Relaxed surfaces of PTe23Mg2Sn10In12 (Imm2)

Miller indices refer to the conventional cell with roughly a = 8.8 Å, b = 12.4 Å, c = 26.3 Å. A slab's termination, or an adsorbate's site, needn't be the most stable one. Unless it was free, the lattice is the bulk crystal's, which may come from another functional.

A (103) slab (24 In, 4 Mg, 2 P, 20 Sn and 46 Te atoms), relaxed in RPBE with the first 48 atoms held:
96
Lattice="12.6971 0 0 -6.3485 19.1655 0 0 0 24.3509" pbc="T T F"
Mg 6.349 6.48 10.024
Te 6.349 9.56 10.313
Sn 6.349 12.852 10.308
Te 0 3.279 10.421
In 0 6.477 10.385
Te 3.366 6.47 10.398
Te 9.331 6.47 10.398
Sn -3.194 9.66 10.413
Te 0 9.652 10.405
Sn 3.194 9.66 10.413
Te -3.175 12.853 10.419
Te 3.175 12.853 10.419
Sn -3.171 16.07 10.434
Te 0 16.077 10.442
Sn 3.171 16.07 10.434
Te 6.349 16.064 10.428
In 0 0.142 10.477
Te 3.174 0.096 10.469
Te 9.523 0.096 10.469
Sn 3.212 3.309 10.45
Sn 9.485 3.309 10.45
Sn 0 12.893 10.527
Te 6.349 3.426 10.566
In 6.349 0.149 10.792
Te 0 0.082 13.592
In 3.478 0.123 13.633
In 9.219 0.123 13.633
Mg 6.349 2.903 13.624
In 0 3.263 13.619
Te 3.366 3.276 13.611
Te 9.331 3.276 13.611
Te 6.349 6.436 13.558
Te 0 6.473 13.595
In 3.18 6.481 13.603
In 9.517 6.481 13.603
Sn 6.349 9.575 13.606
Te -3.175 9.686 13.606
Te 3.175 9.686 13.606
Sn 0 9.794 13.645
Te -3.175 16.124 13.626
Te 3.175 16.124 13.626
P 6.349 0.187 13.697
In -3.175 12.921 13.654
Te 0 12.937 13.67
In 3.175 12.921 13.654
Te 6.349 12.929 13.662
In 6.349 16.133 13.672
In 0 16.448 13.677
Te 0 6.261 7.039
Te 0 0.449 7.095
Te 6.349 0.366 7.13
Te 3.538 9.41 7.097
Te 9.159 9.41 7.097
Te 0 12.951 7.149
Te 6.349 13.013 7.15
Te 3.234 3.377 7.167
Te 9.463 3.377 7.167
In 0 9.557 7.174
In -3.163 12.814 7.273
In 3.163 12.814 7.273
Te -3.169 16.261 7.278
Te 3.169 16.261 7.278
In 3.227 0.192 7.424
In 9.47 0.192 7.424
P 6.349 6.195 7.395
In 3.542 6.405 7.388
In 9.155 6.405 7.388
Sn 6.349 15.996 7.4
Sn 0 16.082 7.432
In 0 3.376 7.473
In 6.349 3.433 7.534
Mg 6.349 8.832 7.503
Mg 6.349 0.139 16.299
In 0 0.121 16.539
Te 6.349 3.104 16.631
Sn 3.215 3.339 16.631
Sn 9.482 3.339 16.631
Sn 0 6.54 16.625
Sn 6.349 6.481 16.562
Sn -3.175 9.778 16.637
Sn 3.175 9.778 16.637
Te 3.315 0.056 16.748
Te 9.382 0.056 16.748
In 6.349 12.933 16.735
Sn -3.152 16.192 16.665
Sn 3.152 16.192 16.665
Te 3.174 6.406 16.762
Te 9.523 6.406 16.762
Te 0 9.582 16.818
Te 6.349 9.626 16.776
In 0 13.049 16.79
Te 0 3.069 16.893
Te 0 16.325 16.868
Te -3.167 12.834 16.971
Te 3.167 12.834 16.971
Te 6.349 16.326 17.016

A (103) slab (24 In, 4 Mg, 2 P, 20 Sn and 46 Te atoms), relaxed in RPBE with the first 49 atoms held:
96
Lattice="12.6971 0 0 -6.3485 19.1655 0 0 0 24.3509" pbc="T T F"
Te -3.167 12.834 6.13
Te 3.167 12.834 6.13
Te 6.349 16.326 6.085
Te 0 3.069 6.207
Te 0 16.325 6.233
Te 3.174 6.406 6.338
Te 9.523 6.406 6.338
Te 0 9.582 6.282
Te 6.349 9.626 6.325
In 0 13.049 6.311
Te 3.315 0.056 6.353
Te 9.382 0.056 6.353
In 6.349 12.933 6.366
Sn -3.152 16.192 6.436
Sn 3.152 16.192 6.436
Te 6.349 3.104 6.469
Sn 3.215 3.339 6.47
Sn 9.482 3.339 6.47
Sn 0 6.54 6.475
Sn 6.349 6.481 6.539
Sn -3.175 9.778 6.464
Sn 3.175 9.778 6.464
In 0 0.121 6.562
Mg 6.349 0.139 6.802
P 6.349 0.187 9.404
In -3.175 12.921 9.447
Te 0 12.937 9.431
In 3.175 12.921 9.447
Te 6.349 12.929 9.439
In 6.349 16.133 9.429
In 0 16.448 9.424
Te 0 0.082 9.508
In 3.478 0.123 9.468
In 9.219 0.123 9.468
Mg 6.349 2.903 9.477
In 0 3.263 9.482
Te 3.366 3.276 9.489
Te 9.331 3.276 9.489
Te 6.349 6.436 9.542
Te 0 6.473 9.506
In 3.18 6.481 9.498
In 9.517 6.481 9.498
Sn 6.349 9.575 9.495
Te -3.175 9.686 9.494
Te 3.175 9.686 9.494
Sn 0 9.794 9.455
Te -3.175 16.124 9.475
Te 3.175 16.124 9.475
In 6.349 0.149 12.308
Te 6.349 3.437 12.524
Te 3.166 0.127 12.714
Te 9.531 0.127 12.714
Te 0 3.363 12.729
Te 3.345 6.518 12.715
Te 9.353 6.518 12.715
Te 6.349 9.568 12.805
Sn 3.204 3.362 12.901
Sn 9.493 3.362 12.901
Te 0 9.688 12.942
Te -3.173 12.879 12.882
Te 3.173 12.879 12.882
Te 0 16.096 12.938
Te 6.349 16.095 12.92
In 0 0.211 12.982
Mg 6.349 6.41 13.119
Sn 0 12.863 13.14
Sn 6.349 12.853 13.083
Sn -3.171 16.094 13.118
Sn 3.171 16.094 13.118
In 0 6.544 13.157
Sn -3.211 9.692 13.174
Sn 3.211 9.692 13.174
In 6.349 3.443 15.61
Mg 6.349 8.84 15.61
In 0 3.396 15.687
P 6.349 6.216 15.739
In 3.58 6.408 15.74
In 9.117 6.408 15.74
In 3.257 0.23 15.758
In 9.44 0.23 15.758
Sn 6.349 15.983 15.913
Sn 0 16.305 15.9
In -3.17 12.899 16.01
In 3.17 12.899 16.01
Te 3.22 3.391 16.056
Te 9.477 3.391 16.056
In 0 9.597 16.145
Te -3.169 16.291 16.149
Te 3.169 16.291 16.149
Te 6.349 0.324 16.205
Te 0 0.481 16.16
Te 3.572 9.408 16.237
Te 9.125 9.408 16.237
Te 0 12.918 16.23
Te 6.349 12.97 16.175
Te 0 6.255 16.292

A (103) slab with H added as an adsorbate (1 H, 24 In, 4 Mg, 2 P, 20 Sn and 46 Te atoms), relaxed in RPBE with the first 49 atoms held:
97
Lattice="12.6971 0 0 -6.3485 19.1655 0 0 0 24.3509" pbc="T T F"
Te -3.167 12.834 6.13
Te 3.167 12.834 6.13
Te 6.349 16.326 6.085
Te 0 3.069 6.207
Te 0 16.325 6.233
Te 3.174 6.406 6.338
Te 9.523 6.406 6.338
Te 0 9.582 6.282
Te 6.349 9.626 6.325
In 0 13.049 6.311
Te 3.315 0.056 6.353
Te 9.382 0.056 6.353
In 6.349 12.933 6.366
Sn -3.152 16.192 6.436
Sn 3.152 16.192 6.436
Te 6.349 3.104 6.469
Sn 3.215 3.339 6.47
Sn 9.482 3.339 6.47
Sn 0 6.54 6.475
Sn 6.349 6.481 6.539
Sn -3.175 9.778 6.464
Sn 3.175 9.778 6.464
In 0 0.121 6.562
Mg 6.349 0.139 6.802
P 6.349 0.187 9.404
In -3.175 12.921 9.447
Te 0 12.937 9.431
In 3.175 12.921 9.447
Te 6.349 12.929 9.439
In 6.349 16.133 9.429
In 0 16.448 9.424
Te 0 0.082 9.508
In 3.478 0.123 9.468
In 9.219 0.123 9.468
Mg 6.349 2.903 9.477
In 0 3.263 9.482
Te 3.366 3.276 9.489
Te 9.331 3.276 9.489
Te 6.349 6.436 9.542
Te 0 6.473 9.506
In 3.18 6.481 9.498
In 9.517 6.481 9.498
Sn 6.349 9.575 9.495
Te -3.175 9.686 9.494
Te 3.175 9.686 9.494
Sn 0 9.794 9.455
Te -3.175 16.124 9.475
Te 3.175 16.124 9.475
In 6.349 0.149 12.308
Mg 6.349 6.513 12.473
Te 6.349 3.535 12.603
Te 3.173 0.103 12.705
Te 9.524 0.103 12.705
Te 0 3.321 12.727
Te 3.381 6.498 12.83
Te 9.316 6.498 12.83
Te 6.349 9.459 12.827
Sn 3.196 3.349 12.938
Sn 9.501 3.349 12.938
Te -3.176 12.866 12.903
Te 3.176 12.866 12.903
Te 6.349 16.012 12.913
Te 0 16.084 12.924
In 0 0.186 12.961
Te 0 9.703 12.964
In 0 6.537 13.102
Sn 0 12.856 13.089
Sn 6.349 12.889 13.067
Sn -3.164 16.057 13.126
Sn 3.164 16.057 13.126
Sn -3.209 9.687 13.245
Sn 3.209 9.687 13.245
In 6.349 3.302 15.626
Mg 6.349 8.783 15.611
In 3.252 0.198 15.733
In 9.445 0.198 15.733
In 0 3.345 15.685
In 3.428 6.366 15.847
In 9.269 6.366 15.847
Sn 6.349 15.993 15.9
Sn 0 16.206 15.876
P 6.349 6.125 16.048
Te 0 0.402 16.139
Te 3.199 3.286 16.098
Te 9.498 3.286 16.098
In -3.18 12.83 16.057
In 3.18 12.83 16.057
Te -3.17 16.325 16.139
Te 3.17 16.325 16.139
Te 6.349 0.276 16.185
In 0 9.602 16.161
Te 0 12.94 16.231
Te 6.349 12.977 16.196
Te 0 6.235 16.309
Te 3.609 9.407 16.299
Te 9.088 9.407 16.299
H 6.349 6.116 17.482

A (103) slab with H added as an adsorbate (1 H, 24 In, 4 Mg, 2 P, 20 Sn and 46 Te atoms), relaxed in RPBE with the first 49 atoms held:
97
Lattice="12.6971 0 0 -6.3485 19.1655 0 0 0 24.3509" pbc="T T F"
Te -3.167 12.834 6.13
Te 3.167 12.834 6.13
Te 6.349 16.326 6.085
Te 0 3.069 6.207
Te 0 16.325 6.233
Te 3.174 6.406 6.338
Te 9.523 6.406 6.338
Te 0 9.582 6.282
Te 6.349 9.626 6.325
In 0 13.049 6.311
Te 3.315 0.056 6.353
Te 9.382 0.056 6.353
In 6.349 12.933 6.366
Sn -3.152 16.192 6.436
Sn 3.152 16.192 6.436
Te 6.349 3.104 6.469
Sn 3.215 3.339 6.47
Sn 9.482 3.339 6.47
Sn 0 6.54 6.475
Sn 6.349 6.481 6.539
Sn -3.175 9.778 6.464
Sn 3.175 9.778 6.464
In 0 0.121 6.562
Mg 6.349 0.139 6.802
P 6.349 0.187 9.404
In -3.175 12.921 9.447
Te 0 12.937 9.431
In 3.175 12.921 9.447
Te 6.349 12.929 9.439
In 6.349 16.133 9.429
In 0 16.448 9.424
Te 0 0.082 9.508
In 3.478 0.123 9.468
In 9.219 0.123 9.468
Mg 6.349 2.903 9.477
In 0 3.263 9.482
Te 3.366 3.276 9.489
Te 9.331 3.276 9.489
Te 6.349 6.436 9.542
Te 0 6.473 9.506
In 3.18 6.481 9.498
In 9.517 6.481 9.498
Sn 6.349 9.575 9.495
Te -3.175 9.686 9.494
Te 3.175 9.686 9.494
Sn 0 9.794 9.455
Te -3.175 16.124 9.475
Te 3.175 16.124 9.475
In 6.349 0.149 12.308
Te 6.349 3.487 12.539
Te 0 3.327 12.749
Te 3.319 6.512 12.722
Te 9.378 6.512 12.722
Te 3.203 0.111 12.821
Te 9.494 0.111 12.821
Te 6.349 9.547 12.766
Sn 3.206 3.361 12.942
Sn 9.491 3.361 12.942
Te 0 9.685 12.89
Te -3.174 12.866 12.873
Te 3.174 12.866 12.873
In 0 0.172 12.994
Sn 0 12.841 12.999
Sn 6.349 12.835 13.009
Te 6.349 16.014 12.978
Te 0 16.064 13.021
In 0 6.518 13.083
Mg 6.349 6.487 13.08
Sn -3.203 9.719 13.142
Sn 3.203 9.719 13.142
Sn -3.171 16.086 13.19
Sn 3.171 16.086 13.19
In 6.349 3.673 15.593
Mg 6.349 9.017 15.599
In 0 3.413 15.699
P 6.349 6.384 15.712
In 3.59 6.462 15.701
In 9.107 6.462 15.701
In 3.1 0.215 15.904
In 9.597 0.215 15.904
Sn 6.349 15.831 15.949
In -3.177 12.834 16.018
In 3.177 12.834 16.018
Sn 0 15.963 15.969
Te 6.349 0.308 16.127
Te 3.255 3.485 16.097
Te 9.442 3.485 16.097
In 0 9.534 16.063
Te 3.546 9.417 16.234
Te 9.152 9.417 16.234
Te 0 12.819 16.196
Te 6.349 12.801 16.15
Te -3.178 16.222 16.187
Te 3.178 16.222 16.187
Te 0 0.513 16.303
Te 0 6.293 16.254
H 6.349 0.463 17.803

A (103) slab (24 In, 4 Mg, 2 P, 20 Sn and 46 Te atoms), relaxed in RPBE with the first 49 atoms held:
96
Lattice="12.6971 0 0 -6.3485 19.1655 0 0 0 24.3509" pbc="T T F"
Te -3.167 12.834 6.13
Te 3.167 12.834 6.13
Te 6.349 16.326 6.085
Te 0 3.069 6.207
Te 0 16.325 6.233
Te 3.174 6.406 6.338
Te 9.523 6.406 6.338
Te 0 9.582 6.282
Te 6.349 9.626 6.325
In 0 13.049 6.311
Te 3.315 0.056 6.353
Te 9.382 0.056 6.353
In 6.349 12.933 6.366
Sn -3.152 16.192 6.436
Sn 3.152 16.192 6.436
Te 6.349 3.104 6.469
Sn 3.215 3.339 6.47
Sn 9.482 3.339 6.47
Sn 0 6.54 6.475
Sn 6.349 6.481 6.539
Sn -3.175 9.778 6.464
Sn 3.175 9.778 6.464
In 0 0.121 6.562
Mg 6.349 0.139 6.802
P 6.349 0.187 9.404
In -3.175 12.921 9.447
Te 0 12.937 9.431
In 3.175 12.921 9.447
Te 6.349 12.929 9.439
In 6.349 16.133 9.429
In 0 16.448 9.424
Te 0 0.082 9.508
In 3.478 0.123 9.468
In 9.219 0.123 9.468
Mg 6.349 2.903 9.477
In 0 3.263 9.482
Te 3.366 3.276 9.489
Te 9.331 3.276 9.489
Te 6.349 6.436 9.542
Te 0 6.473 9.506
In 3.18 6.481 9.498
In 9.517 6.481 9.498
Sn 6.349 9.575 9.495
Te -3.175 9.686 9.494
Te 3.175 9.686 9.494
Sn 0 9.794 9.455
Te -3.175 16.124 9.475
Te 3.175 16.124 9.475
In 6.349 0.149 12.308
Te 6.349 3.451 12.491
Te 3.176 0.12 12.713
Te 9.521 0.12 12.713
Te 0 3.37 12.716
Te 3.309 6.514 12.726
Te 9.388 6.514 12.726
Te 6.349 9.522 12.791
Sn 3.204 3.367 12.894
Sn 9.493 3.367 12.894
Te 0 9.689 12.931
Te -3.175 12.874 12.897
Te 3.175 12.874 12.897
Te 0 16.087 12.937
Te 6.349 16.051 12.925
In 0 0.212 12.977
Mg 6.349 6.431 13.037
In 0 6.549 13.125
Sn 0 12.861 13.092
Sn 6.349 12.854 13.061
Sn -3.171 16.095 13.134
Sn 3.171 16.095 13.134
Sn -3.214 9.711 13.183
Sn 3.214 9.711 13.183
In 6.349 3.417 15.559
Mg 6.349 8.816 15.595
In 0 3.397 15.665
P 6.349 6.182 15.658
In 3.593 6.406 15.714
In 9.104 6.406 15.714
In 3.243 0.256 15.784
In 9.454 0.256 15.784
Sn 6.349 15.956 15.905
Sn 0 16.278 15.887
Te 3.228 3.429 16.055
Te 9.469 3.429 16.055
In 0 9.611 16.136
In -3.172 12.913 16.052
In 3.172 12.913 16.052
Te -3.175 16.326 16.136
Te 3.175 16.326 16.136
Te 6.349 0.347 16.154
Te 0 0.483 16.168
Te 0 12.914 16.225
Te 6.349 12.937 16.185
Te 0 6.277 16.25
Te 3.589 9.359 16.253
Te 9.108 9.359 16.253

A (103) slab with OH added as an adsorbate (1 H, 24 In, 4 Mg, 1 O, 2 P, 20 Sn and 46 Te atoms), relaxed in RPBE with the first 72 atoms held:
98
Lattice="12.6971 0 0 -6.3485 19.1655 0 0 0 24.3509" pbc="T T F"
Te 0 0.449 5.845
Te 0 6.261 5.789
Te 3.538 9.41 5.847
Te 9.159 9.41 5.847
Te 6.349 0.366 5.88
Te 3.234 3.377 5.917
Te 9.463 3.377 5.917
In 0 9.557 5.924
Te 0 12.951 5.899
Te 6.349 13.013 5.9
In -3.163 12.814 6.023
In 3.163 12.814 6.023
Te -3.169 16.261 6.028
Te 3.169 16.261 6.028
P 6.349 6.195 6.145
In 3.542 6.405 6.138
In 9.155 6.405 6.138
Sn 6.349 15.996 6.15
In 3.227 0.192 6.174
In 9.47 0.192 6.174
In 0 3.376 6.223
Sn 0 16.082 6.182
In 6.349 3.433 6.284
Mg 6.349 8.832 6.253
Mg 6.349 6.48 8.774
In 0 6.477 9.135
Te 3.366 6.47 9.148
Te 9.331 6.47 9.148
Te 6.349 9.56 9.063
Sn 6.349 12.852 9.058
In 0 0.142 9.227
Te 3.174 0.096 9.219
Te 9.523 0.096 9.219
Te 0 3.279 9.171
Sn 3.212 3.309 9.2
Sn 9.485 3.309 9.2
Sn -3.194 9.66 9.163
Te 0 9.652 9.155
Sn 3.194 9.66 9.163
Te -3.175 12.853 9.169
Te 3.175 12.853 9.169
Sn -3.171 16.07 9.184
Te 0 16.077 9.192
Sn 3.171 16.07 9.184
Te 6.349 16.064 9.178
Te 6.349 3.426 9.316
Sn 0 12.893 9.277
In 6.349 0.149 9.542
Te 0 0.082 12.342
Te 6.349 6.436 12.308
Te 0 6.473 12.345
In 3.478 0.123 12.383
In 9.219 0.123 12.383
P 6.349 0.187 12.447
Mg 6.349 2.903 12.374
In 0 3.263 12.369
Te 3.366 3.276 12.361
Te 9.331 3.276 12.361
In 3.18 6.481 12.353
In 9.517 6.481 12.353
Sn 6.349 9.575 12.356
Te -3.175 9.686 12.356
Te 3.175 9.686 12.356
Sn 0 9.794 12.395
In -3.175 12.921 12.404
Te 0 12.937 12.42
In 3.175 12.921 12.404
Te 6.349 12.929 12.412
Te -3.175 16.124 12.376
Te 3.175 16.124 12.376
In 6.349 16.133 12.422
In 0 16.448 12.427
Mg 6.436 0.138 15.046
In 0.307 0.16 15.26
Sn 6.391 6.471 15.318
Te 9.317 0.081 15.449
Te 6.292 3.091 15.401
Sn 9.434 3.334 15.396
Sn 0.055 6.556 15.386
Sn -3.127 9.715 15.377
Sn 3.232 9.727 15.38
Sn -3.074 16.145 15.42
Sn 3.244 16.22 15.423
Te 3.298 0.047 15.502
Te 9.479 6.421 15.521
Te 3.13 6.487 15.491
Te 6.339 9.594 15.507
In 6.391 12.849 15.519
Te -0.008 9.563 15.552
In 0.051 13.016 15.588
Te -0.106 16.386 15.589
Te -0.054 3.018 15.684
Te -3.135 12.822 15.721
Te 3.223 12.858 15.714
Te 6.234 16.487 15.793
Sn 3.197 3.378 15.951
O 3.195 3.374 17.999
H 4.089 3.269 18.366

A (103) slab with OH added as an adsorbate (1 H, 24 In, 4 Mg, 1 O, 2 P, 20 Sn and 46 Te atoms), relaxed in RPBE with the first 49 atoms held:
98
Lattice="12.6971 0 0 -6.3485 19.1655 0 0 0 24.3509" pbc="T T F"
Te -3.167 12.834 6.13
Te 3.167 12.834 6.13
Te 6.349 16.326 6.085
Te 0 3.069 6.207
Te 0 16.325 6.233
Te 3.174 6.406 6.338
Te 9.523 6.406 6.338
Te 0 9.582 6.282
Te 6.349 9.626 6.325
In 0 13.049 6.311
Te 3.315 0.056 6.353
Te 9.382 0.056 6.353
In 6.349 12.933 6.366
Sn -3.152 16.192 6.436
Sn 3.152 16.192 6.436
Te 6.349 3.104 6.469
Sn 3.215 3.339 6.47
Sn 9.482 3.339 6.47
Sn 0 6.54 6.475
Sn 6.349 6.481 6.539
Sn -3.175 9.778 6.464
Sn 3.175 9.778 6.464
In 0 0.121 6.562
Mg 6.349 0.139 6.802
P 6.349 0.187 9.404
In -3.175 12.921 9.447
Te 0 12.937 9.431
In 3.175 12.921 9.447
Te 6.349 12.929 9.439
In 6.349 16.133 9.429
In 0 16.448 9.424
Te 0 0.082 9.508
In 3.478 0.123 9.468
In 9.219 0.123 9.468
Mg 6.349 2.903 9.477
In 0 3.263 9.482
Te 3.366 3.276 9.489
Te 9.331 3.276 9.489
Te 6.349 6.436 9.542
Te 0 6.473 9.506
In 3.18 6.481 9.498
In 9.517 6.481 9.498
Sn 6.349 9.575 9.495
Te -3.175 9.686 9.494
Te 3.175 9.686 9.494
Sn 0 9.794 9.455
Te -3.175 16.124 9.475
Te 3.175 16.124 9.475
In 6.349 0.149 12.308
Te 6.381 3.481 12.598
Te 9.515 0.107 12.688
Te 0.031 3.299 12.745
Te 3.283 6.483 12.662
Te -3.176 12.863 12.749
Te 3.206 0.099 12.768
Te 6.373 9.497 12.823
Te 0.019 9.699 12.846
In 0.016 0.152 12.943
Mg 6.356 6.501 12.875
Te 9.389 6.502 12.862
Te 3.172 12.861 12.864
Te 6.337 16.015 12.903
Te -0.01 16.091 12.875
Sn 3.182 3.306 12.965
Sn 9.491 3.383 12.992
In 0.024 6.503 12.961
Sn 0 12.846 13.003
Sn 6.329 12.813 13.023
Sn -3.171 9.681 13.145
Sn 3.203 9.706 13.118
Sn 3.156 16.049 13.088
Sn -3.176 16.057 13.084
P 5.914 6.177 15.47
In 3.281 6.493 15.628
In 9.442 0.182 15.695
In 6.373 3.286 15.715
Mg 6.366 9.623 15.719
In 0.052 3.27 15.779
In -3.204 12.833 15.781
Sn -0.021 16.174 15.839
In 3.265 0.126 15.931
Sn 6.319 16.116 15.873
In 9.889 6.469 15.99
Te 12.548 0.068 16.097
Te 9.518 3.251 16.096
Te 3.212 3.356 16.052
In 0.041 9.652 16.052
Te 6.423 12.645 16.117
Te -0.119 12.922 16.13
In 3.181 12.877 16.065
Te -3.196 16.001 16.108
Te 3.147 16.239 16.099
Te 6.458 0.196 16.216
Te 3.461 9.47 16.165
Te 9.338 9.777 16.197
Te 0.28 6.33 16.259
O 6.513 7.587 16.398
H 7.421 7.393 16.717

A (103) slab with OH added as an adsorbate (1 H, 24 In, 4 Mg, 1 O, 2 P, 20 Sn and 46 Te atoms), relaxed in RPBE with the first 49 atoms held:
98
Lattice="12.6971 0 0 -6.3485 19.1655 0 0 0 24.3509" pbc="T T F"
Te -3.167 12.834 6.13
Te 3.167 12.834 6.13
Te 6.349 16.326 6.085
Te 0 3.069 6.207
Te 0 16.325 6.233
Te 3.174 6.406 6.338
Te 9.523 6.406 6.338
Te 0 9.582 6.282
Te 6.349 9.626 6.325
In 0 13.049 6.311
Te 3.315 0.056 6.353
Te 9.382 0.056 6.353
In 6.349 12.933 6.366
Sn -3.152 16.192 6.436
Sn 3.152 16.192 6.436
Te 6.349 3.104 6.469
Sn 3.215 3.339 6.47
Sn 9.482 3.339 6.47
Sn 0 6.54 6.475
Sn 6.349 6.481 6.539
Sn -3.175 9.778 6.464
Sn 3.175 9.778 6.464
In 0 0.121 6.562
Mg 6.349 0.139 6.802
P 6.349 0.187 9.404
In -3.175 12.921 9.447
Te 0 12.937 9.431
In 3.175 12.921 9.447
Te 6.349 12.929 9.439
In 6.349 16.133 9.429
In 0 16.448 9.424
Te 0 0.082 9.508
In 3.478 0.123 9.468
In 9.219 0.123 9.468
Mg 6.349 2.903 9.477
In 0 3.263 9.482
Te 3.366 3.276 9.489
Te 9.331 3.276 9.489
Te 6.349 6.436 9.542
Te 0 6.473 9.506
In 3.18 6.481 9.498
In 9.517 6.481 9.498
Sn 6.349 9.575 9.495
Te -3.175 9.686 9.494
Te 3.175 9.686 9.494
Sn 0 9.794 9.455
Te -3.175 16.124 9.475
Te 3.175 16.124 9.475
In 6.349 0.149 12.308
Te 6.349 3.481 12.497
Te 3.161 0.122 12.713
Te 9.536 0.122 12.713
Te 0 3.369 12.742
Te 3.267 6.507 12.742
Te 9.43 6.507 12.742
Te 6.349 16.079 12.687
Te 6.349 9.447 12.789
Sn 3.2 3.371 12.899
Sn 9.497 3.371 12.899
Te 0 9.67 12.936
Te -3.176 12.88 12.919
Te 3.176 12.88 12.919
Te 0 16.084 12.947
In 0 0.159 13.002
Mg 6.349 6.444 13.088
Sn 0 12.902 13.143
Sn -3.228 16.09 13.117
Sn 3.228 16.09 13.117
In 0 6.552 13.152
Sn 3.229 9.717 13.208
Sn 9.468 9.717 13.208
Sn 6.349 13.036 13.16
In 6.349 3.43 15.569
Mg 6.349 8.816 15.609
In 3.264 0.249 15.749
In 9.433 0.249 15.749
In 0 3.394 15.69
P 6.349 6.182 15.712
In 3.594 6.407 15.729
In 9.103 6.407 15.729
Sn 0 16.31 15.906
Te 3.238 3.399 16.053
Te 9.459 3.399 16.053
In 0 9.625 16.143
In -3.183 12.947 16.089
In 3.183 12.947 16.089
Te -3.159 16.36 16.123
Te 3.159 16.36 16.123
Te 6.349 0.348 16.179
Te 0 0.493 16.17
Te 6.349 13.011 16.245
Te 0 6.259 16.254
Te 3.588 9.366 16.265
Te 9.109 9.366 16.265
Te 0 12.922 16.252
Sn 6.349 16.035 16.601
O 6.349 15.81 18.642
H 6.349 16.666 19.102

A (103) slab (24 In, 4 Mg, 2 P, 20 Sn and 46 Te atoms), relaxed in RPBE with the first 49 atoms held:
96
Lattice="12.6971 0 0 -6.3485 19.1655 0 0 0 24.3509" pbc="T T F"
Te -3.167 12.834 6.13
Te 3.167 12.834 6.13
Te 6.349 16.326 6.085
Te 0 3.069 6.207
Te 0 16.325 6.233
Te 3.174 6.406 6.338
Te 9.523 6.406 6.338
Te 0 9.582 6.282
Te 6.349 9.626 6.325
In 0 13.049 6.311
Te 3.315 0.056 6.353
Te 9.382 0.056 6.353
In 6.349 12.933 6.366
Sn -3.152 16.192 6.436
Sn 3.152 16.192 6.436
Te 6.349 3.104 6.469
Sn 3.215 3.339 6.47
Sn 9.482 3.339 6.47
Sn 0 6.54 6.475
Sn 6.349 6.481 6.539
Sn -3.175 9.778 6.464
Sn 3.175 9.778 6.464
In 0 0.121 6.562
Mg 6.349 0.139 6.802
P 6.349 0.187 9.404
In -3.175 12.921 9.447
Te 0 12.937 9.431
In 3.175 12.921 9.447
Te 6.349 12.929 9.439
In 6.349 16.133 9.429
In 0 16.448 9.424
Te 0 0.082 9.508
In 3.478 0.123 9.468
In 9.219 0.123 9.468
Mg 6.349 2.903 9.477
In 0 3.263 9.482
Te 3.366 3.276 9.489
Te 9.331 3.276 9.489
Te 6.349 6.436 9.542
Te 0 6.473 9.506
In 3.18 6.481 9.498
In 9.517 6.481 9.498
Sn 6.349 9.575 9.495
Te -3.175 9.686 9.494
Te 3.175 9.686 9.494
Sn 0 9.794 9.455
Te -3.175 16.124 9.475
Te 3.175 16.124 9.475
In 6.349 0.149 12.308
Te 6.337 3.385 12.501
Te 3.182 0.078 12.669
Te -0.034 3.351 12.73
Te 3.298 6.47 12.715
Te 9.475 0.132 12.783
Te 9.261 6.512 12.786
Te 6.351 9.413 12.815
Te 3.188 12.865 12.841
In -0.035 0.223 12.93
Sn 3.168 3.331 12.884
Te -3.166 12.85 12.884
Te 6.367 16.031 12.913
Te 0.02 16.08 12.904
Sn 9.509 3.403 12.983
Te -0.007 9.711 12.955
Sn 0.032 12.851 13.006
Sn 6.374 12.888 13.008
Sn 3.247 9.731 13.144
Sn -3.149 16.041 13.076
Sn 3.182 16.135 13.123
Mg 6.221 6.355 13.192
In 0.011 6.547 13.191
Sn -3.177 9.673 13.228
In 6.282 3.258 15.553
Mg 6.393 10.023 15.618
In 3.276 0.207 15.665
In 3.407 6.51 15.698
In 8.557 6.496 15.703
In 0.047 3.416 15.779
P 6.034 5.844 15.814
Sn 0.066 16.115 15.862
Sn 6.387 16.271 15.879
In 9.514 0.297 15.988
Te 3.222 3.25 15.953
In -3.127 12.992 16.041
In 3.234 12.962 16.002
Te 0.186 0.18 16.112
Te 9.461 3.691 16.103
Te -3.142 16.287 16.091
Te 3.204 16.254 16.122
Te 6.261 0.428 16.238
Te 3.649 9.441 16.209
In 0.138 9.64 16.196
Te 6.403 12.834 16.17
Te 0.051 13.016 16.184
Te 9.088 9.277 16.328
Te 0.571 6.387 16.401
